Relaxed structures: InP/Zn0.0625Mg0.9375Se on ZnSe0.3125Te0.6875(110)

Each layer is strained to the substrate's lattice, and an alloy is one quasirandom cell.

Bulk InP, strained in its (110) plane (InP), relaxed in r2SCAN+rVV10:
{"group": "Imm2", "cell": {"a": 4.131, "b": 4.207, "c": 5.949}, "sites": [["In", "2a", 0, 0, 0.2515], ["P", "2b", 0, 0.5, 0.4985]]}

Bulk Zn0.0625Mg0.9375Se, strained in its (110) plane (Zn0.0625Mg0.9375Se), relaxed in r2SCAN+rVV10:
{"group": "P2", "cell": {"a": 8.323, "b": 11.898, "c": 8.413, "beta": 90.0}, "sites": [["Mg", "1a", 0, 0.5007, 0], ["Mg", "1b", 0, 0.0015, 0.5], ["Mg", "1b", 0, 0.4999, 0.5], ["Mg", "1c", 0.5, 0.0005, 0], ["Mg", "1c", 0.5, 0.5018, 0], ["Mg", "1d", 0.5, 0.0005, 0.5], ["Mg", "1d", 0.5, 0.5001, 0.5], ["Mg", "2e", 0.2484, 0.7519, 0.7504], ["Mg", "2e", 0.2484, 0.7518, 0.2498], ["Mg", "2e", 0.2495, 0.2491, 0.2478], ["Mg", "2e", 0.2495, 0.2491, 0.7522], ["Se", "2e", 0, 0.6242, 0.7497], ["Se", "2e", 0, 0.1202, 0.758], ["Se", "2e", 0.243, 0.8784, 0.0001], ["Se", "2e", 0.2494, 0.3725, 0.5], ["Se", "2e", 0.2496, 0.8751, 0.5], ["Se", "2e", 0.2504, 0.3751, 0], ["Se", "2e", 0.5, 0.6261, 0.7501], ["Se", "2e", 0.5, 0.124, 0.2499], ["Zn", "1a", 0, 0.9997, 0]]}

A superlattice of the two layers (32 In, 30 Mg, 32 P, 32 Se and 2 Zn atoms), relaxed in r2SCAN:
128
Lattice="8.4132 0 0 0 11.898 0 0 0 33.171" pbc="T T T"
P 2.103 4.466 0.987
P 6.31 4.466 0.987
P 2.103 10.415 0.987
P 6.31 10.415 0.987
In 0 5.883 1.144
In 4.207 5.883 1.14
In 0 11.835 1.134
In 4.207 11.832 1.144
P 0 1.546 3.105
P 4.207 1.548 3.109
In 2.103 3.02 3.083
In 6.31 3.02 3.083
P 0 7.497 3.109
P 4.207 7.496 3.107
In 2.103 8.97 3.084
In 6.31 8.97 3.084
In 0 0.034 5.174
In 4.207 0.034 5.172
P 2.103 4.509 5.167
P 6.31 4.509 5.167
In 0 5.982 5.173
In 4.207 5.983 5.173
P 2.103 10.459 5.167
P 6.31 10.459 5.167
P 0 1.535 7.245
P 4.207 1.537 7.238
In 2.103 3.006 7.236
In 6.31 3.006 7.236
P 0 7.486 7.237
P 4.207 7.486 7.241
In 2.103 8.957 7.235
In 6.31 8.957 7.235
In 0 0.033 9.318
In 4.207 0.032 9.304
P 2.103 4.511 9.303
P 6.31 4.511 9.303
In 0 5.981 9.303
In 4.207 5.98 9.308
P 2.104 10.459 9.304
P 6.31 10.459 9.304
P 0 1.537 11.391
P 4.206 1.539 11.367
In 2.104 3.011 11.372
In 6.309 3.011 11.372
P 0 7.479 11.372
P 4.207 7.473 11.384
In 2.105 8.95 11.366
In 6.309 8.95 11.366
In 4.207 0.046 13.444
P 2.099 4.513 13.447
P 6.314 4.513 13.447
P 2.105 10.471 13.423
P 6.308 10.471 13.423
In 0 0.034 13.467
In 0 5.994 13.456
In 4.207 5.994 13.479
In 2.1 2.892 15.411
In 6.313 2.892 15.411
In 2.093 8.881 15.403
In 6.32 8.881 15.403
P 4.207 1.485 15.542
P 0 7.449 15.543
P 0 1.451 15.595
P 4.207 7.47 15.56
Zn 0 0.059 17.49
Se 2.105 4.452 17.598
Se 6.308 4.452 17.598
Mg 0 5.951 17.551
Mg 4.207 5.96 17.56
Se 2.031 10.466 17.581
Se 6.382 10.466 17.581
Mg 4.207 11.893 17.552
Se 0 1.404 19.598
Mg 2.086 8.9 19.639
Mg 6.328 8.9 19.639
Se 4.207 1.453 19.662
Mg 2.093 2.9 19.65
Mg 6.32 2.9 19.65
Se 0 7.408 19.662
Se 4.207 7.438 19.659
Se 2.1 4.418 21.725
Se 6.313 4.418 21.725
Mg 0 5.901 21.733
Mg 4.207 5.914 21.733
Se 2.104 10.387 21.722
Se 6.309 10.387 21.722
Mg 0 11.85 21.724
Mg 4.207 11.855 21.734
Se 4.207 1.461 23.807
Mg 2.094 2.917 23.813
Mg 6.319 2.917 23.813
Se 0 7.412 23.805
Se 4.207 7.438 23.809
Mg 2.088 8.906 23.81
Mg 6.325 8.906 23.81
Se 0 1.411 23.851
Se 2.105 4.441 25.873
Se 6.308 4.441 25.873
Mg 0 5.911 25.881
Mg 4.207 5.921 25.877
Se 2.044 10.442 25.875
Se 6.369 10.442 25.875
Zn 0 11.866 25.871
Mg 4.207 11.862 25.882
Se 0 1.411 27.887
Mg 2.096 2.912 27.929
Mg 6.318 2.912 27.929
Se 4.207 7.44 27.945
Mg 2.088 8.906 27.939
Mg 6.325 8.906 27.939
Se 4.207 1.454 27.965
Se 0 7.412 27.961
Se 2.102 4.418 30.008
Se 6.311 4.418 30.008
Mg 0 5.891 30.025
Mg 4.207 5.898 30.006
Se 2.104 10.379 30.03
Se 6.31 10.379 30.03
Mg 0 11.842 30.002
Mg 4.207 11.845 30.036
Se 0 1.471 32.085
Se 4.207 1.474 32.108
Mg 2.103 2.978 32.138
Mg 6.31 2.978 32.137
Se 0 7.415 32.102
Se 4.207 7.412 32.094
Mg 2.103 8.92 32.144
Mg 6.31 8.92 32.144
